Relaxed structures from a DFT study of the reaction O-Hf(NMe2)3* + H2O → O-Hf(NMe2)2(OH)* + HNMe2 (co-reactant's ligand exchange; following O-H* + Hf(NMe2)4 → O-Hf(NMe2)3* + HNMe2; the grafted Hf is bonded to two O of the surface) on hydroxylated monoclinic ZrO2(-111), with 4.5 bridging OH per nm²

They can include metastable forms and reference structures, such as a clean host or a free molecule. Learned potentials proposed many of the starting structures, and made any amorphous part.

A slab (C6H29HfN3O78Zr36), relaxed in r2SCAN+rVV10 with the first 45 atoms held:
153
Lattice="11.9703 0 0 -4.9808 11.1149 0 0 0 30" pbc="T T F"
H 0.136 2.003 6.001
H 6.455 5.707 6.001
H 0.808 9.414 6
H 7.439 2.71 6.131
H 1.79 6.416 6.131
H -3.862 10.115 6.135
O -0.314 2.757 6.399
O 6.005 6.461 6.4
O 0.357 10.167 6.4
O 7.946 3.331 6.665
O 2.297 7.037 6.664
O -3.355 10.739 6.665
O 10.665 0.424 7.316
O 5.014 4.129 7.315
O -0.636 7.834 7.316
O 4.15 0.677 7.63
O 8.146 0.699 7.563
Zr 9.684 2.355 7.648
O -1.501 4.382 7.631
O 2.496 4.404 7.561
Zr 4.033 6.059 7.648
O -3.154 8.109 7.562
O 4.819 8.087 7.63
Zr -1.617 9.764 7.648
Zr 3.741 2.632 8.046
Zr -1.91 6.337 8.046
Zr 4.411 10.042 8.046
Zr 6.226 0.108 8.101
Zr 0.575 3.813 8.1
Zr 6.894 7.518 8.101
O 1.75 2.014 8.175
O 8.07 5.719 8.178
O 2.42 9.424 8.178
Zr 0.501 0.4 8.405
Zr 6.821 4.106 8.405
Zr 1.17 7.811 8.405
O 5.89 2.14 8.743
O 0.24 5.845 8.743
O 6.559 9.55 8.743
O -0.659 2.231 9.026
O 5.661 5.936 9.027
O 0.01 9.641 9.027
O 8.57 3.07 9.241
O 2.919 6.775 9.241
O -2.731 10.48 9.24
O 3.792 3.009 9.977
O -1.864 6.694 9.993
O 4.471 10.427 9.997
O 6.69 0.183 10.316
O 1.02 3.903 10.306
O 7.356 7.595 10.34
O 0.243 0.315 10.546
O 6.57 4.02 10.542
O 0.914 7.728 10.544
Zr 5.567 2.024 10.84
Zr -0.094 5.734 10.839
Zr 6.213 9.456 10.885
O 4.251 0.468 11.037
O 4.919 7.874 11.026
O -1.406 4.165 11.074
Zr -0.272 2.336 11.168
Zr 6.04 6.036 11.164
Zr 0.395 9.748 11.16
Zr -2.679 10.96 11.246
Zr 8.618 3.528 11.286
Zr 2.97 7.265 11.253
O 9.753 1.728 11.437
O 4.082 5.446 11.385
O -1.573 9.13 11.388
Zr 8.459 0.146 11.611
Zr 2.776 3.878 11.56
Zr -2.879 7.565 11.592
O 1.791 1.878 11.856
O 8.103 5.536 11.925
O 2.466 9.293 11.893
O 7.299 1.979 12.087
O 1.639 5.699 12.103
O -3.995 9.412 12.127
O 4.556 2.974 12.397
O -1.094 6.614 12.438
O 5.237 10.306 12.49
O -0.214 2.791 13.205
O 6.077 6.477 13.198
O 0.417 10.135 13.176
O 3.313 7.332 13.378
O -2.321 11.074 13.383
O 8.924 3.586 13.546
O 8.159 0.071 13.731
O 2.44 3.751 13.665
O -3.233 7.447 13.686
Zr 1.535 1.766 13.994
Zr 7.812 5.455 14.05
Zr 2.168 9.184 14.013
O 0.26 0.182 14.332
Zr 4.549 3.247 14.35
Zr 2.144 5.795 14.312
O 0.945 7.588 14.347
Zr -3.545 9.49 14.31
O 5.659 1.417 14.445
Zr 7.629 2.004 14.373
Zr -1.057 6.982 14.368
O 6.575 3.847 14.505
Zr 5.276 10.668 14.549
Zr -1.234 3.644 14.805
O 4.172 5.225 14.775
Zr 4.959 7.232 14.778
O -1.482 8.909 14.772
Zr -0.698 10.953 14.76
O 0.201 5.206 14.851
O 6.512 8.889 14.856
O 3.983 9.113 15.028
O 9.835 1.657 15.098
O -2.329 5.473 15.071
O 3.288 1.788 15.153
O 0.523 2.599 15.723
O 1.102 10.112 15.737
O 6.702 6.316 15.774
O 3.018 6.827 16.043
O -2.578 10.549 16.017
H 1.601 10.852 16.128
H 1.077 3.207 16.221
H 7.199 7.003 16.231
H 1.998 0.224 16.391
O 7.541 1.563 16.399
H 2.551 7.579 16.424
H 8.124 4.253 16.958
N 5.27 10.76 16.974
H 0.05 0.802 17.052
Hf 9.267 1.557 17.198
N 10.138 3.558 17.166
H 7.291 10.188 17.315
H 3.637 9.508 17.44
H 9.27 5.48 17.482
H 5.211 8.701 17.487
C 6.608 11.022 17.517
C 9.01 4.421 17.577
C 4.684 9.643 17.71
H -0.228 4.809 17.802
H 0.045 3.072 18.036
C -0.711 3.858 18.067
H 11.561 0.043 18.609
H 8.734 4.219 18.62
H 4.748 9.811 18.792
H 6.813 1.129 18.883
H -1.06 3.944 19.102
N 8.87 1.415 19.22
C 7.525 1.164 19.709
H 10.814 1.689 19.988
H 7.464 0.209 20.254
C 9.796 1.484 20.329
H 7.197 1.952 20.405
H 9.822 0.543 20.903
H 9.521 2.28 21.039

A slab (C6H31HfN3O79Zr36), relaxed in r2SCAN+rVV10 with the first 45 atoms held:
156
Lattice="11.9703 0 0 -4.9808 11.1149 0 0 0 30" pbc="T T F"
H 0.136 2.003 6.001
H 6.455 5.707 6.001
H 0.808 9.414 6
H 7.439 2.71 6.131
H 1.79 6.416 6.131
H -3.862 10.115 6.135
O -0.314 2.757 6.399
O 6.005 6.461 6.4
O 0.357 10.167 6.4
O 7.946 3.331 6.665
O 2.297 7.037 6.664
O -3.355 10.739 6.665
O 10.665 0.424 7.316
O 5.014 4.129 7.315
O -0.636 7.834 7.316
O 4.15 0.677 7.63
O 8.146 0.699 7.563
Zr 9.684 2.355 7.648
O -1.501 4.382 7.631
O 2.496 4.404 7.561
Zr 4.033 6.059 7.648
O -3.154 8.109 7.562
O 4.819 8.087 7.63
Zr -1.617 9.764 7.648
Zr 3.741 2.632 8.046
Zr -1.91 6.337 8.046
Zr 4.411 10.042 8.046
Zr 6.226 0.108 8.101
Zr 0.575 3.813 8.1
Zr 6.894 7.518 8.101
O 1.75 2.014 8.175
O 8.07 5.719 8.178
O 2.42 9.424 8.178
Zr 0.501 0.4 8.405
Zr 6.821 4.106 8.405
Zr 1.17 7.811 8.405
O 5.89 2.14 8.743
O 0.24 5.845 8.743
O 6.559 9.55 8.743
O -0.659 2.231 9.026
O 5.661 5.936 9.027
O 0.01 9.641 9.027
O 8.57 3.07 9.241
O 2.919 6.775 9.241
O -2.731 10.48 9.24
O 3.793 3.017 9.979
O -1.858 6.699 9.991
O 4.472 10.433 9.996
O 6.687 0.186 10.319
O 1.029 3.903 10.312
O 7.356 7.599 10.332
O 0.242 0.315 10.546
O 6.57 4.022 10.544
O 0.916 7.727 10.546
Zr -0.086 5.732 10.839
Zr 5.552 2.035 10.857
Zr 6.212 9.456 10.886
O 4.246 0.465 11.029
O 4.914 7.877 11.01
O -1.403 4.167 11.057
Zr -0.268 2.34 11.162
Zr 6.041 6.039 11.161
Zr 2.971 7.266 11.25
Zr 0.396 9.753 11.156
Zr -2.681 10.957 11.245
Zr 8.623 3.532 11.276
O 9.757 1.728 11.436
O 4.089 5.449 11.398
O -1.571 9.13 11.387
Zr 8.46 0.146 11.605
Zr 2.797 3.867 11.585
Zr -2.877 7.57 11.583
O 1.79 1.875 11.858
O 8.111 5.546 11.904
O 2.463 9.299 11.889
O 7.308 1.978 12.081
O 1.647 5.696 12.112
O -4.001 9.407 12.125
O 4.538 2.941 12.423
O -1.094 6.607 12.439
O 5.227 10.298 12.499
O -0.215 2.8 13.2
O 6.104 6.541 13.182
O 0.419 10.15 13.174
O 3.31 7.356 13.372
O -2.337 11.054 13.381
O 8.965 3.604 13.519
O 8.155 0.084 13.739
O 2.435 3.746 13.7
O -3.225 7.453 13.684
Zr 1.531 1.754 13.987
Zr 7.827 5.464 14.014
Zr 2.163 9.19 14.006
O 0.243 0.177 14.331
Zr 7.635 2.038 14.317
O 6.579 3.869 14.295
Zr 2.146 5.803 14.305
O 0.943 7.594 14.341
Zr -3.554 9.483 14.319
Zr 4.532 3.251 14.435
Zr -1.059 6.986 14.368
O 5.675 1.42 14.49
Zr 5.26 10.679 14.556
O 4.18 5.26 14.717
Zr 4.959 7.255 14.75
Zr -1.219 3.656 14.795
O -1.48 8.91 14.775
Zr -0.708 10.954 14.754
O 0.201 5.214 14.857
O 6.502 8.884 14.885
O 3.972 9.125 15.032
O 3.265 1.739 15.137
O 9.803 1.675 15.103
O -2.335 5.473 15.077
O 0.518 2.586 15.712
O 1.088 10.095 15.747
O 6.649 6.223 15.791
O 3.028 6.822 16.04
O -2.608 10.526 16.024
H 1.576 10.831 16.145
H 1.081 3.179 16.217
H 7.155 6.849 16.321
H 1.965 0.202 16.392
O 7.507 1.866 16.42
H 2.561 7.57 16.431
H 6.054 2.853 16.734
O 5.266 3.447 16.669
H 5.629 4.348 16.661
H -0.002 0.808 17.049
N 5.187 10.813 16.988
H 8.269 4.444 17.057
Hf 9.246 1.654 17.197
N 10.218 3.591 17.208
H 7.194 10.192 17.326
H 3.533 9.584 17.441
H 5.094 8.761 17.525
C 6.533 11.045 17.525
H -2.452 5.572 17.564
C 9.175 4.535 17.659
C 4.577 9.712 17.728
H -0.033 4.707 17.794
H 0.102 2.956 18.039
C -0.586 3.8 18.079
H 11.498 0.077 18.616
H 8.912 4.345 18.707
H 4.623 9.893 18.81
H 6.704 1.33 18.854
H -0.902 3.924 19.121
N 8.772 1.516 19.203
C 7.413 1.338 19.684
H 10.722 1.69 19.987
H 7.3 0.391 20.235
C 9.693 1.534 20.319
H 7.119 2.146 20.371
H 9.668 0.592 20.89
H 9.453 2.342 21.029

A slab (C6H31HfN3O79Zr36), relaxed in r2SCAN+rVV10 with the first 45 atoms held:
156
Lattice="11.9703 0 0 -4.9808 11.1149 0 0 0 30" pbc="T T F"
H 0.136 2.003 6.001
H 6.455 5.707 6.001
H 0.808 9.414 6
H 7.439 2.71 6.131
H 1.79 6.416 6.131
H -3.862 10.115 6.135
O -0.314 2.757 6.399
O 6.005 6.461 6.4
O 0.357 10.167 6.4
O 7.946 3.331 6.665
O 2.297 7.037 6.664
O -3.355 10.739 6.665
O 10.665 0.424 7.316
O 5.014 4.129 7.315
O -0.636 7.834 7.316
O 4.15 0.677 7.63
O 8.146 0.699 7.563
Zr 9.684 2.355 7.648
O -1.501 4.382 7.631
O 2.496 4.404 7.561
Zr 4.033 6.059 7.648
O -3.154 8.109 7.562
O 4.819 8.087 7.63
Zr -1.617 9.764 7.648
Zr 3.741 2.632 8.046
Zr -1.91 6.337 8.046
Zr 4.411 10.042 8.046
Zr 6.226 0.108 8.101
Zr 0.575 3.813 8.1
Zr 6.894 7.518 8.101
O 1.75 2.014 8.175
O 8.07 5.719 8.178
O 2.42 9.424 8.178
Zr 0.501 0.4 8.405
Zr 6.821 4.106 8.405
Zr 1.17 7.811 8.405
O 5.89 2.14 8.743
O 0.24 5.845 8.743
O 6.559 9.55 8.743
O -0.659 2.231 9.026
O 5.661 5.936 9.027
O 0.01 9.641 9.027
O 8.57 3.07 9.241
O 2.919 6.775 9.241
O -2.731 10.48 9.24
O 3.783 2.99 9.984
O -1.856 6.693 9.992
O 4.467 10.426 9.99
O 6.679 0.186 10.311
O 1.023 3.894 10.318
O 7.35 7.58 10.324
O 0.249 0.321 10.541
O 6.566 4.016 10.539
O 0.916 7.725 10.542
Zr 5.56 2.024 10.842
Zr -0.093 5.735 10.85
Zr 6.212 9.455 10.878
O 4.248 0.464 11.08
O -1.399 4.17 11.087
O 4.925 7.875 11.052
Zr -0.27 2.33 11.173
Zr 6.041 6.028 11.164
Zr 2.973 7.262 11.249
Zr 0.406 9.742 11.151
Zr 8.618 3.534 11.279
Zr -2.682 10.943 11.263
O 9.749 1.741 11.416
O 4.071 5.44 11.369
O -1.566 9.129 11.399
Zr 8.462 0.157 11.6
Zr 2.776 3.871 11.575
Zr -2.88 7.56 11.571
O 1.792 1.85 11.893
O 8.108 5.538 11.915
O 2.481 9.292 11.874
O 7.3 1.984 12.08
O 1.642 5.701 12.111
O -4.001 9.398 12.08
O 4.561 2.99 12.404
O -1.084 6.632 12.447
O 5.256 10.375 12.467
O -0.235 2.748 13.218
O 6.056 6.395 13.195
O 0.441 10.119 13.164
O 3.318 7.341 13.383
O 8.917 3.594 13.539
O -2.371 11.029 13.492
O 8.165 0.067 13.713
O 2.427 3.742 13.675
O -3.227 7.433 13.658
Zr 1.511 1.743 14.028
Zr 2.191 9.178 14.008
Zr 7.795 5.448 14.051
Zr 2.129 5.795 14.314
O 0.935 7.599 14.34
Zr -3.602 9.393 14.328
O 5.667 1.424 14.401
Zr 7.649 2.009 14.359
Zr 4.539 3.248 14.36
Zr -1.071 7.023 14.383
O 0.285 0.145 14.511
O 6.575 3.839 14.548
Zr 5.258 10.65 14.534
O 6.36 8.834 14.577
Zr -0.611 10.964 14.729
Zr -1.249 3.66 14.805
O 0.187 5.228 14.846
O 4.157 5.212 14.787
Zr 4.947 7.236 14.772
O -1.511 8.974 14.837
O 9.822 1.674 15.092
O -2.329 5.488 15.064
O 3.948 9.139 15.102
O 3.281 1.768 15.166
O 0.523 2.668 15.728
O 1.164 10.112 15.7
O 6.737 6.393 15.754
O 3.002 6.824 16.041
H 7.301 7.077 16.148
H 1.661 10.838 16.119
H 1.067 3.315 16.187
O 7.53 1.515 16.362
H 2.538 7.583 16.412
O -3.583 9.077 16.401
H 7.512 9.227 16.769
H -2.335 10.076 16.817
O -1.615 10.782 16.806
H 0.085 0.953 16.927
H 8.038 4.175 16.936
H 2.938 0.517 16.964
N 5.376 10.795 16.977
Hf 9.25 1.55 17.189
N 10.077 3.564 17.178
H 9.133 5.464 17.417
H 3.892 9.39 17.501
C 11.546 0.273 17.612
C 8.913 4.401 17.552
H 5.542 8.779 17.652
H -0.373 4.941 17.753
C 4.904 9.67 17.789
H -4.683 10.637 17.946
H 0.025 3.233 18.025
C -0.781 3.965 18.05
H 11.288 0.821 18.544
H 6.808 0.593 18.634
H 8.637 4.227 18.6
H 4.908 9.918 18.858
H -1.118 4.06 19.09
N 8.709 1.326 19.172
C 7.416 0.76 19.525
H 2.543 10.913 20.049
H 10.443 2.036 20.141
H 6.856 1.431 20.193
C 9.472 1.59 20.372
H 9.659 0.673 20.954
H 8.944 2.287 21.041

A slab (C6H31HfN3O79Zr36), relaxed in r2SCAN+rVV10 with the first 45 atoms held:
156
Lattice="11.9703 0 0 -4.9808 11.1149 0 0 0 30" pbc="T T F"
H 0.136 2.003 6.001
H 6.455 5.707 6.001
H 0.808 9.414 6
H 7.439 2.71 6.131
H 1.79 6.416 6.131
H -3.862 10.115 6.135
O -0.314 2.757 6.399
O 6.005 6.461 6.4
O 0.357 10.167 6.4
O 7.946 3.331 6.665
O 2.297 7.037 6.664
O -3.355 10.739 6.665
O 10.665 0.424 7.316
O 5.014 4.129 7.315
O -0.636 7.834 7.316
O 4.15 0.677 7.63
O 8.146 0.699 7.563
Zr 9.684 2.355 7.648
O -1.501 4.382 7.631
O 2.496 4.404 7.561
Zr 4.033 6.059 7.648
O -3.154 8.109 7.562
O 4.819 8.087 7.63
Zr -1.617 9.764 7.648
Zr 3.741 2.632 8.046
Zr -1.91 6.337 8.046
Zr 4.411 10.042 8.046
Zr 6.226 0.108 8.101
Zr 0.575 3.813 8.1
Zr 6.894 7.518 8.101
O 1.75 2.014 8.175
O 8.07 5.719 8.178
O 2.42 9.424 8.178
Zr 0.501 0.4 8.405
Zr 6.821 4.106 8.405
Zr 1.17 7.811 8.405
O 5.89 2.14 8.743
O 0.24 5.845 8.743
O 6.559 9.55 8.743
O -0.659 2.231 9.026
O 5.661 5.936 9.027
O 0.01 9.641 9.027
O 8.57 3.07 9.241
O 2.919 6.775 9.241
O -2.731 10.48 9.24
O 3.784 2.991 9.984
O -1.857 6.696 9.991
O 4.467 10.428 9.989
O 6.68 0.187 10.312
O 1.025 3.895 10.318
O 7.35 7.579 10.322
O 0.248 0.321 10.542
O 6.567 4.017 10.54
O 0.916 7.725 10.543
Zr 5.56 2.024 10.842
Zr -0.092 5.734 10.847
Zr 6.213 9.453 10.876
O 4.924 7.873 11.048
O 4.248 0.465 11.081
O -1.4 4.171 11.078
Zr -0.269 2.332 11.172
Zr 6.041 6.028 11.165
Zr 2.973 7.261 11.249
Zr 0.405 9.744 11.152
Zr 8.619 3.536 11.278
Zr -2.684 10.943 11.263
O 9.751 1.74 11.423
O 4.072 5.44 11.372
O -1.564 9.13 11.401
Zr 8.462 0.156 11.599
Zr 2.776 3.871 11.577
Zr -2.882 7.561 11.572
O 1.793 1.851 11.892
O 8.108 5.541 11.915
O 2.482 9.29 11.873
O 7.302 1.986 12.08
O 1.642 5.701 12.113
O -4.002 9.396 12.075
O 4.563 2.99 12.406
O -1.086 6.63 12.442
O 5.25 10.358 12.469
O -0.231 2.768 13.212
O 6.06 6.407 13.197
O 0.454 10.133 13.165
O 3.319 7.34 13.384
O 8.921 3.603 13.537
O -2.374 11.021 13.485
O 8.167 0.069 13.714
O 2.43 3.744 13.678
O -3.229 7.438 13.664
Zr 1.508 1.744 14.027
Zr 2.194 9.179 14.006
Zr 7.799 5.45 14.051
Zr 2.134 5.795 14.316
O 0.94 7.604 14.35
Zr -3.596 9.402 14.332
O 5.677 1.427 14.402
Zr 7.658 2.016 14.356
Zr 4.538 3.245 14.363
Zr -1.067 7.024 14.374
O 0.269 0.15 14.46
O 6.577 3.842 14.542
Zr 5.259 10.653 14.529
O 6.378 8.836 14.621
Zr -0.614 10.989 14.719
Zr -1.239 3.667 14.804
O 0.19 5.233 14.845
O 4.16 5.211 14.787
Zr 4.949 7.237 14.774
O -1.497 8.972 14.817
O 3.28 1.745 15.134
O 9.822 1.679 15.086
O -2.327 5.494 15.067
O 3.952 9.137 15.096
O 0.508 2.652 15.723
O 1.178 10.115 15.72
O 6.73 6.379 15.764
O 3.012 6.825 16.045
H 1.684 10.863 16.093
H 1.073 3.239 16.233
H 7.269 7.064 16.181
O 7.536 1.52 16.359
H 2.554 7.592 16.407
O -3.483 9.317 16.414
H 7.649 9.525 16.834
H 0.275 0.689 16.878
H 8.03 4.161 16.933
H -2.144 10.141 16.861
O -1.279 10.665 16.913
N 5.38 10.808 16.976
Hf 9.26 1.558 17.183
N 10.078 3.577 17.178
H -0.613 10.027 17.201
H 9.11 5.464 17.408
C 8.903 4.399 17.548
H 3.864 9.432 17.48
C 11.556 0.275 17.61
H 5.5 8.786 17.637
H -0.413 4.995 17.752
C 4.879 9.687 17.78
H 0.043 3.299 18.007
C -0.787 4.003 18.045
H 7.097 10.667 18.246
H 11.315 1.096 18.327
H 8.629 4.227 18.597
H 6.785 0.707 18.652
H 4.875 9.929 18.849
H -1.118 4.077 19.088
N 8.725 1.337 19.17
C 7.414 0.829 19.536
H 2.503 10.97 20.048
H 10.5 1.966 20.123
H 6.895 1.515 20.223
C 9.515 1.557 20.362
H 9.673 0.626 20.93
H 9.024 2.266 21.046

A slab (C6H31HfN3O79Zr36), relaxed in r2SCAN+rVV10 with the first 45 atoms held:
156
Lattice="11.9703 0 0 -4.9808 11.1149 0 0 0 30" pbc="T T F"
H 0.136 2.003 6.001
H 6.455 5.707 6.001
H 0.808 9.414 6
H 7.439 2.71 6.131
H 1.79 6.416 6.131
H -3.862 10.115 6.135
O -0.314 2.757 6.399
O 6.005 6.461 6.4
O 0.357 10.167 6.4
O 7.946 3.331 6.665
O 2.297 7.037 6.664
O -3.355 10.739 6.665
O 10.665 0.424 7.316
O 5.014 4.129 7.315
O -0.636 7.834 7.316
O 4.15 0.677 7.63
O 8.146 0.699 7.563
Zr 9.684 2.355 7.648
O -1.501 4.382 7.631
O 2.496 4.404 7.561
Zr 4.033 6.059 7.648
O -3.154 8.109 7.562
O 4.819 8.087 7.63
Zr -1.617 9.764 7.648
Zr 3.741 2.632 8.046
Zr -1.91 6.337 8.046
Zr 4.411 10.042 8.046
Zr 6.226 0.108 8.101
Zr 0.575 3.813 8.1
Zr 6.894 7.518 8.101
O 1.75 2.014 8.175
O 8.07 5.719 8.178
O 2.42 9.424 8.178
Zr 0.501 0.4 8.405
Zr 6.821 4.106 8.405
Zr 1.17 7.811 8.405
O 5.89 2.14 8.743
O 0.24 5.845 8.743
O 6.559 9.55 8.743
O -0.659 2.231 9.026
O 5.661 5.936 9.027
O 0.01 9.641 9.027
O 8.57 3.07 9.241
O 2.919 6.775 9.241
O -2.731 10.48 9.24
O 3.793 3.017 9.979
O -1.858 6.699 9.991
O 4.472 10.433 9.996
O 6.687 0.186 10.319
O 1.029 3.903 10.312
O 7.356 7.599 10.332
O 0.242 0.315 10.546
O 6.57 4.022 10.544
O 0.916 7.727 10.546
Zr -0.086 5.732 10.839
Zr 5.552 2.035 10.856
Zr 6.212 9.456 10.886
O 4.246 0.465 11.03
O 4.914 7.877 11.01
O -1.403 4.167 11.057
Zr -0.268 2.34 11.162
Zr 6.041 6.039 11.161
Zr 2.971 7.266 11.25
Zr 0.396 9.753 11.156
Zr -2.681 10.957 11.245
Zr 8.623 3.532 11.276
O 9.757 1.729 11.436
O 4.089 5.449 11.398
O -1.571 9.13 11.388
Zr 8.46 0.146 11.605
Zr 2.797 3.867 11.585
Zr -2.877 7.57 11.583
O 1.789 1.875 11.858
O 8.111 5.546 11.904
O 2.463 9.299 11.889
O 7.308 1.978 12.081
O 1.647 5.696 12.112
O -4.002 9.407 12.125
O 4.538 2.94 12.422
O -1.094 6.607 12.439
O 5.227 10.298 12.498
O -0.215 2.799 13.2
O 6.104 6.541 13.182
O 0.419 10.15 13.174
O 3.31 7.356 13.372
O -2.337 11.054 13.38
O 8.965 3.604 13.519
O 8.155 0.084 13.739
O 2.435 3.746 13.7
O -3.225 7.452 13.683
Zr 1.531 1.754 13.987
Zr 7.827 5.465 14.014
Zr 2.163 9.19 14.006
O 0.243 0.177 14.332
Zr 7.634 2.038 14.317
O 6.579 3.869 14.294
Zr 2.146 5.803 14.304
O 0.944 7.594 14.341
Zr -3.554 9.484 14.318
Zr 4.532 3.251 14.434
Zr -1.059 6.986 14.368
O 5.675 1.42 14.49
Zr 5.26 10.679 14.557
O 4.18 5.26 14.716
Zr 4.959 7.255 14.75
Zr -1.219 3.656 14.796
O -1.481 8.91 14.775
Zr -0.709 10.953 14.754
O 0.201 5.214 14.857
O 6.502 8.885 14.885
O 3.971 9.125 15.033
O 3.265 1.739 15.137
O 9.803 1.675 15.104
O -2.335 5.474 15.077
O 0.518 2.587 15.712
O 1.087 10.095 15.747
O 6.648 6.222 15.791
O 3.03 6.822 16.04
O -2.606 10.526 16.024
H 1.574 10.83 16.147
H 1.081 3.18 16.218
H 7.154 6.847 16.322
H 1.968 0.202 16.393
O 7.507 1.866 16.42
H 2.563 7.569 16.431
H 6.054 2.852 16.732
O 5.266 3.447 16.668
H 5.629 4.348 16.659
H 0.001 0.806 17.044
N 5.189 10.812 16.987
H 8.27 4.448 17.054
Hf 9.244 1.653 17.198
N 10.217 3.59 17.206
H 7.196 10.189 17.316
H 3.535 9.583 17.444
H 5.097 8.761 17.522
C 6.537 11.042 17.52
H -2.45 5.571 17.568
C 9.175 4.535 17.658
C 4.58 9.711 17.728
H -0.037 4.702 17.809
H 0.098 2.948 18.038
C -0.59 3.792 18.083
H 11.506 0.071 18.611
H 8.91 4.342 18.705
H 4.63 9.891 18.81
H 6.702 1.388 18.863
H -0.911 3.905 19.125
N 8.776 1.515 19.205
C 7.415 1.364 19.69
H 10.732 1.644 19.986
H 7.28 0.413 20.227
C 9.7 1.504 20.319
H 7.146 2.17 20.39
H 9.659 0.556 20.879
H 9.477 2.307 21.038

A slab (C4H24HfN2O79Zr36), relaxed in r2SCAN+rVV10 with the first 45 atoms held:
146
Lattice="11.9703 0 0 -4.9808 11.1149 0 0 0 30" pbc="T T F"
H 0.136 2.003 6.001
H 6.455 5.707 6.001
H 0.808 9.414 6
H 7.439 2.71 6.131
H 1.79 6.416 6.131
H -3.862 10.115 6.135
O -0.314 2.757 6.399
O 6.005 6.461 6.4
O 0.357 10.167 6.4
O 7.946 3.331 6.665
O 2.297 7.037 6.664
O -3.355 10.739 6.665
O 10.665 0.424 7.316
O 5.014 4.129 7.315
O -0.636 7.834 7.316
O 4.15 0.677 7.63
O 8.146 0.699 7.563
Zr 9.684 2.355 7.648
O -1.501 4.382 7.631
O 2.496 4.404 7.561
Zr 4.033 6.059 7.648
O -3.154 8.109 7.562
O 4.819 8.087 7.63
Zr -1.617 9.764 7.648
Zr 3.741 2.632 8.046
Zr -1.91 6.337 8.046
Zr 4.411 10.042 8.046
Zr 6.226 0.108 8.101
Zr 0.575 3.813 8.1
Zr 6.894 7.518 8.101
O 1.75 2.014 8.175
O 8.07 5.719 8.178
O 2.42 9.424 8.178
Zr 0.501 0.4 8.405
Zr 6.821 4.106 8.405
Zr 1.17 7.811 8.405
O 5.89 2.14 8.743
O 0.24 5.845 8.743
O 6.559 9.55 8.743
O -0.659 2.231 9.026
O 5.661 5.936 9.027
O 0.01 9.641 9.027
O 8.57 3.07 9.241
O 2.919 6.775 9.241
O -2.731 10.48 9.24
O 3.793 3.009 9.976
O -1.864 6.696 9.994
O 4.471 10.428 9.997
O 6.691 0.185 10.318
O 1.02 3.902 10.305
O 7.355 7.595 10.339
O 0.243 0.314 10.545
O 6.57 4.021 10.542
O 0.913 7.727 10.544
Zr 5.567 2.025 10.84
Zr -0.096 5.734 10.84
Zr 6.213 9.455 10.885
O 4.252 0.468 11.035
O 4.918 7.873 11.028
O -1.406 4.166 11.069
Zr -0.269 2.332 11.159
Zr 6.04 6.037 11.168
Zr 0.395 9.748 11.161
Zr -2.678 10.96 11.247
Zr 8.618 3.535 11.284
Zr 2.969 7.265 11.253
O 9.754 1.731 11.44
O 4.082 5.445 11.388
O -1.572 9.128 11.39
Zr 8.46 0.146 11.612
Zr 2.775 3.877 11.56
Zr -2.881 7.565 11.594
O 1.794 1.876 11.854
O 8.099 5.541 11.927
O 2.463 9.292 11.892
O 7.302 1.985 12.09
O 1.639 5.699 12.101
O -3.996 9.41 12.127
O 4.556 2.973 12.396
O -1.102 6.605 12.445
O 5.233 10.304 12.491
O -0.202 2.794 13.189
O 6.078 6.484 13.203
O 0.415 10.136 13.177
O 3.308 7.332 13.379
O -2.319 11.075 13.385
O 8.933 3.61 13.538
O 8.151 0.068 13.727
O 2.442 3.751 13.663
O -3.232 7.449 13.691
Zr 1.542 1.766 14.001
Zr 2.165 9.184 14.014
Zr 7.813 5.463 14.064
O 0.257 0.181 14.315
Zr 4.55 3.249 14.35
Zr 2.143 5.797 14.31
Zr -3.55 9.494 14.315
O 5.662 1.42 14.446
Zr 7.628 2.008 14.361
Zr -1.068 6.987 14.377
O 0.939 7.591 14.356
O 6.577 3.848 14.492
Zr 5.272 10.67 14.549
Zr -1.222 3.653 14.754
O 0.189 5.209 14.815
O 4.171 5.226 14.772
Zr 4.957 7.233 14.781
O -1.484 8.916 14.778
Zr -0.699 10.953 14.763
O 6.51 8.894 14.871
O 3.981 9.113 15.03
O 9.834 1.654 15.055
O -2.346 5.49 15.129
O 3.292 1.787 15.154
O 0.504 2.583 15.709
O 1.1 10.116 15.738
O 6.694 6.317 15.782
O 3.02 6.825 16.043
O -2.595 10.552 16.018
H 1.601 10.858 16.124
H 7.192 7.002 16.241
H 0.983 3.138 16.331
H 1.973 0.219 16.401
O 7.543 1.55 16.398
H 2.555 7.579 16.424
O 10.174 3.502 16.897
N 5.226 10.807 16.987
H 0.037 0.796 17.085
Hf 9.277 1.634 17.154
H 9.795 4.317 17.239
H 3.544 9.611 17.431
H 7.223 10.177 17.372
H 5.091 8.765 17.555
C 6.563 11.034 17.552
C 4.585 9.727 17.734
H 11.497 0.078 18.64
H 4.62 9.924 18.814
H 7.044 1.029 19.156
N 9.019 1.747 19.19
H -1.042 2.527 19.602
C 7.801 1.354 19.874
C 10.023 2.207 20.126
H 7.377 2.188 20.453
H 7.978 0.527 20.578
H 9.663 3.064 20.717
H 10.311 1.422 20.843
